Relaxed crystal structures

MnN (Fm-3m), relaxed in r2SCAN:
{"group": "Fm-3m", "cell": {"a": 4.188}, "sites": [["Mn", "4a", 0, 0, 0], ["N", "4b", 0.5, 0.5, 0.5]]}

MnAs (P63/mmc), relaxed in r2SCAN:
{"group": "P6_3/mmc", "cell": {"a": 3.748, "c": 5.707}, "sites": [["Mn", "2a", 0, 0, 0], ["As", "2c", "1/3", "2/3", 0.25]]}
